Relaxed crystal structures

NaSb3O4Cl2 (Amm2), relaxed in r2SCAN+rVV10:
{"group": "Amm2", "cell": {"a": 5.31, "b": 5.32, "c": 11.802}, "sites": [["Na", "2a", 0, 0, 0], ["Sb", "2a", 0, 0, 0.2906], ["Sb", "2b", 0.5, 0, 0.4712], ["Sb", "2b", 0.5, 0, 0.7894], ["O", "8f", 0.2586, 0.2404, 0.3763], ["Cl", "2a", 0, 0, 0.6258], ["Cl", "2b", 0.5, 0, 0.1165]]}

Na3OCl (Pm-3m), relaxed in r2SCAN+rVV10:
{"group": "Pm-3m", "cell": {"a": 4.444}, "sites": [["O", "1a", 0, 0, 0], ["Cl", "1b", 0.5, 0.5, 0.5], ["Na", "3d", 0.5, 0, 0]]}

NaSbO2 (C2/c), relaxed in r2SCAN+rVV10:
{"group": "C2/c", "cell": {"a": 7.494, "b": 7.353, "c": 5.551, "beta": 128.65}, "sites": [["Na", "4e", 0, 0.6233, 0.25], ["Sb", "4e", 0, 0.1141, 0.25], ["O", "8f", 0.1995, 0.9407, 0.2466]]}

Sb2O3 (Pccn), relaxed in r2SCAN+rVV10:
{"group": "Pccn", "cell": {"a": 4.886, "b": 12.37, "c": 5.391}, "sites": [["Sb", "8e", 0.0376, 0.1274, 0.1786], ["O", "4c", 0.25, 0.25, 0.0176], ["O", "8e", 0.1495, 0.058, 0.8535]]}

SbOCl (P21/m), relaxed in r2SCAN+rVV10:
{"group": "P2_1/m", "cell": {"a": 6.32, "b": 4.123, "c": 5.767, "beta": 119.13}, "sites": [["Sb", "2e", 0.2407, 0.25, 0.1305], ["O", "2e", 0.8778, 0.25, 0.9539], ["Cl", "2e", 0.2679, 0.25, 0.7243]]}

SbOCl (C2/m), relaxed in r2SCAN+rVV10:
{"group": "C2/m", "cell": {"a": 20.427, "b": 4.114, "c": 6.311, "beta": 100.01}, "sites": [["Sb", "4i", 0.0926, 0, 0.3717], ["Sb", "4i", 0.3422, 0, 0.9579], ["O", "4i", 0.1359, 0, 0.1096], ["O", "4i", 0.3838, 0, 0.6931], ["Cl", "4i", 0.1939, 0, 0.6391], ["Cl", "4i", 0.446, 0, 0.2166]]}

SbOCl (C2/m), relaxed in r2SCAN+rVV10:
{"group": "C2/m", "cell": {"a": 10.601, "b": 4.103, "c": 6.307, "beta": 109.42}, "sites": [["Sb", "4i", 0.1848, 0, 0.7795], ["O", "4i", 0.2655, 0, 0.1155], ["Cl", "4i", 0.393, 0, 0.6925]]}

SbOCl (Pnma), relaxed in r2SCAN+rVV10:
{"group": "Pnma", "cell": {"a": 11.647, "b": 4.139, "c": 5.699}, "sites": [["Sb", "4c", 0.1129, 0.25, 0.021], ["O", "4c", 0.9411, 0.25, 0.0113], ["Cl", "4c", 0.1418, 0.25, 0.5955]]}

SbOCl (Pnma), relaxed in r2SCAN:
{"group": "Pnma", "cell": {"a": 12.257, "b": 4.155, "c": 5.875}, "sites": [["Sb", "4c", 0.1055, 0.25, 0.0453], ["O", "4c", 0.9439, 0.25, -0.0036], ["Cl", "4c", 0.1561, 0.25, 0.6455]]}

SbOCl (Pnma), relaxed in r2SCAN+rVV10:
{"group": "Pnma", "cell": {"a": 22.576, "b": 4.128, "c": 5.726}, "sites": [["Sb", "4c", 0.1778, 0.25, 0.7388], ["Sb", "4c", 0.0607, 0.75, 0.7174], ["O", "4c", 0.0889, 0.25, 0.7311], ["O", "4c", 0.1492, 0.75, 0.6993], ["Cl", "4c", 0.197, 0.25, 0.3201], ["Cl", "4c", 0.0592, 0.75, 0.1436]]}

NaSb2O2Cl3 (C2/m), relaxed in r2SCAN+rVV10:
{"group": "C2/m", "cell": {"a": 15.696, "b": 4.098, "c": 5.692, "beta": 98.78}, "sites": [["Na", "2a", 0, 0, 0], ["Cl", "2c", 0, 0, 0.5], ["Sb", "4i", 0.1663, 0.5, 0.5254], ["Cl", "4i", 0.1244, 0.5, 0.0862], ["O", "4i", 0.2944, 0.5, 0.52]]}

SbOCl (C2/c), relaxed in r2SCAN+rVV10:
{"group": "C2/c", "cell": {"a": 11.791, "b": 5.649, "c": 7.951, "beta": 95.55}, "sites": [["Sb", "8f", 0.114, 0.0535, 0.8947], ["O", "8f", 0.9428, 0.0712, 0.8714], ["Cl", "8f", 0.1474, 0.6349, 0.8317]]}

SbOCl (P21/c), relaxed in r2SCAN+rVV10:
{"group": "P2_1/c", "cell": {"a": 12.258, "b": 5.706, "c": 8.206, "beta": 110.79}, "sites": [["Sb", "4e", 0.3618, 0.2768, 0.8297], ["Sb", "4e", 0.1309, 0.2181, 0.955], ["O", "4e", 0.1871, 0.2584, 0.7343], ["O", "4e", 0.3054, 0.2003, 0.0466], ["Cl", "4e", 0.3963, 0.8611, 0.8023], ["Cl", "4e", 0.1143, 0.6469, 0.9434]]}
